Relaxed structures: YCuS2

Films of YCuS2 with (001) faces were cut to different thicknesses. Each has the bulk's composition, and bare surfaces. The in-plane lattice was held at the bulk's, and all atoms relaxed.

YCuS2 (P212121), relaxed in r2SCAN:
{"group": "P2_12_12_1", "cell": {"a": 4.21, "b": 6.058, "c": 12.557}, "sites": [["Cu", "4a", 0.0072, 0.3109, 0.6286], ["S", "4a", 0.2268, 0.1125, 0.7767], ["S", "4a", 0.2332, 0.5242, 0.9803], ["Y", "4a", 0.2273, 0.1865, 0.1233]]}

YCuS2 (P212121), relaxed in PBEsol:
{"group": "P2_12_12_1", "cell": {"a": 4.207, "b": 5.921, "c": 12.353}, "sites": [["Cu", "4a", 0.0045, 0.3116, 0.631], ["S", "4a", 0.2332, 0.1155, 0.7779], ["S", "4a", 0.2369, 0.5305, 0.9804], ["Y", "4a", 0.2341, 0.1843, 0.1216]]}

YCuS2 (P212121), relaxed in r2SCAN+D3(BJ)-ATM:
{"group": "P2_12_12_1", "cell": {"a": 4.19, "b": 6.029, "c": 12.509}, "sites": [["Cu", "4a", 0.0058, 0.311, 0.6291], ["S", "4a", 0.2289, 0.1128, 0.7767], ["S", "4a", 0.2341, 0.5254, 0.9804], ["Y", "4a", 0.2291, 0.1861, 0.1229]]}

The (001) surface of YCuS2 (P212121), 6.2 Å film, relaxed in r2SCAN:
8
Lattice="4.2098 0 0 0 6.058 0 0 0 18.6918" pbc="T T F"
S 1.261 0.261 6.439
Y 3.344 5.24 7.644
Cu 1.603 1.585 8.151
S 1.184 3.656 8.833
S 3.026 0.627 9.859
Cu 2.606 4.614 10.541
Y 0.866 2.211 11.048
S 2.948 3.29 12.253

The (001) surface of YCuS2 (P212121), 6.2 Å film, relaxed in PBEsol:
8
Lattice="4.2066 0 0 0 5.9217 0 0 0 18.6918" pbc="T T F"
S 1.244 0.271 6.453
Y 3.328 5.126 7.636
Cu 1.576 1.511 8.221
S 1.158 3.592 8.858
S 3.048 0.631 9.834
Cu 2.631 4.472 10.471
Y 0.879 2.165 11.056
S 2.963 3.232 12.238

The (001) surface of YCuS2 (P212121), 6.2 Å film, relaxed in r2SCAN+D3(BJ)-ATM:
8
Lattice="4.1906 0 0 0 6.0288 0 0 0 18.6918" pbc="T T F"
S 1.246 0.267 6.434
Y 3.321 5.206 7.637
Cu 1.588 1.575 8.158
S 1.171 3.642 8.842
S 3.02 0.627 9.85
Cu 2.602 4.589 10.534
Y 0.87 2.192 11.054
S 2.944 3.282 12.257

The (001) surface of YCuS2 (P212121), 12.4 Å film, relaxed in r2SCAN:
16
Lattice="4.2098 0 0 0 6.058 0 0 0 24.8686" pbc="T T F"
S 1.281 0.205 6.379
Y 3.359 5.16 7.599
Cu 1.636 1.633 7.998
S 1.237 3.664 8.831
S 3.096 0.604 9.71
Cu 2.145 4.84 10.787
Y 0.975 1.94 10.904
S 3.109 3.178 12.193
S 1.004 5.909 12.676
Y 3.08 1.089 13.965
Cu 0.04 4.247 14.082
S 0.991 2.425 15.159
S 3.342 5.423 16.038
Cu 3.741 1.396 16.871
Y 1.254 3.927 17.27
S 3.386 2.824 18.49

The (001) surface of YCuS2 (P212121), 12.4 Å film, relaxed in PBEsol:
16
Lattice="4.2066 0 0 0 5.9217 0 0 0 24.8686" pbc="T T F"
S 1.277 0.252 6.455
Y 3.35 5.083 7.66
Cu 1.657 1.593 8.13
S 1.226 3.638 8.894
S 3.111 0.649 9.757
Cu 2.115 4.767 10.784
Y 0.983 1.945 10.965
S 3.109 3.148 12.228
S 1.005 5.735 12.641
Y 3.086 1.016 13.904
Cu 0.011 4.115 14.085
S 1.008 2.312 15.111
S 3.329 5.245 15.975
Cu 3.76 1.367 16.738
Y 1.247 3.799 17.209
S 3.38 2.709 18.413

The (001) surface of YCuS2 (P212121), 12.4 Å film, relaxed in r2SCAN+D3(BJ)-ATM:
16
Lattice="4.1906 0 0 0 6.0288 0 0 0 24.8686" pbc="T T F"
S 1.27 0.22 6.387
Y 3.339 5.135 7.604
Cu 1.633 1.63 8.019
S 1.225 3.658 8.847
S 3.089 0.609 9.713
Cu 2.134 4.823 10.79
Y 0.976 1.936 10.914
S 3.097 3.17 12.199
S 1.002 5.873 12.67
Y 3.071 1.078 13.955
Cu 0.039 4.22 14.079
S 0.994 2.405 15.155
S 3.32 5.385 16.021
Cu 3.728 1.385 16.849
Y 1.244 3.909 17.264
S 3.366 2.794 18.482

The (001) surface of YCuS2 (P212121), 18.5 Å film, relaxed in r2SCAN:
24
Lattice="4.2098 0 0 0 6.058 0 0 0 31.0454" pbc="T T F"
S 1.253 0.221 6.33
Y 3.33 5.174 7.549
Cu 1.609 1.651 7.947
S 1.209 3.68 8.784
S 3.07 0.622 9.657
Cu 2.106 4.865 10.74
Y 0.951 1.945 10.853
S 3.081 3.195 12.14
S 0.982 5.927 12.627
Y 3.059 1.131 13.93
Cu 4.187 4.197 14.002
S 0.953 2.365 15.18
S 3.257 5.394 15.865
Cu 0.023 1.168 17.044
Y 1.15 4.16 17.115
S 3.228 2.898 18.419
S 1.129 0.166 18.905
Y 3.259 4.974 20.192
Cu 2.104 1.836 20.306
S 1.14 3.651 21.389
S 3.001 0.651 22.261
Cu 2.6 4.68 23.098
Y 0.879 2.145 23.496
S 2.957 3.25 24.715

The (001) surface of YCuS2 (P212121), 18.5 Å film, relaxed in PBEsol:
24
Lattice="4.2066 0 0 0 5.9217 0 0 0 31.0454" pbc="T T F"
S 1.244 0.242 6.453
Y 3.317 5.072 7.657
Cu 1.624 1.589 8.123
S 1.193 3.63 8.894
S 3.085 0.64 9.752
Cu 2.08 4.768 10.785
Y 0.961 1.925 10.961
S 3.082 3.15 12.21
S 0.991 5.744 12.66
Y 3.078 1.072 13.935
Cu 4.191 4.081 14.055
S 0.974 2.272 15.171
S 3.232 5.232 15.874
Cu 0.016 1.12 16.99
Y 1.129 4.033 17.111
S 3.215 2.784 18.386
S 1.125 0.189 18.836
Y 3.246 4.886 20.084
Cu 2.126 1.808 20.261
S 1.122 3.601 21.293
S 3.014 0.669 22.152
Cu 2.582 4.55 22.922
Y 0.889 2.111 23.388
S 2.962 3.203 24.592

The (001) surface of YCuS2 (P212121), 18.5 Å film, relaxed in r2SCAN+D3(BJ)-ATM:
24
Lattice="4.1906 0 0 0 6.0288 0 0 0 31.0454" pbc="T T F"
S 1.241 0.231 6.348
Y 3.31 5.144 7.565
Cu 1.602 1.644 7.977
S 1.196 3.67 8.811
S 3.063 0.622 9.672
Cu 2.095 4.846 10.756
Y 0.951 1.938 10.874
S 3.069 3.184 12.155
S 0.98 5.889 12.634
Y 3.052 1.12 13.931
Cu 4.173 4.173 14.013
S 0.957 2.346 15.182
S 3.234 5.361 15.864
Cu 0.018 1.158 17.032
Y 1.139 4.134 17.114
S 3.21 2.874 18.411
S 1.122 0.169 18.89
Y 3.239 4.952 20.171
Cu 2.096 1.832 20.289
S 1.127 3.636 21.374
S 2.995 0.655 22.234
Cu 2.588 4.658 23.068
Y 0.881 2.13 23.48
S 2.949 3.245 24.697
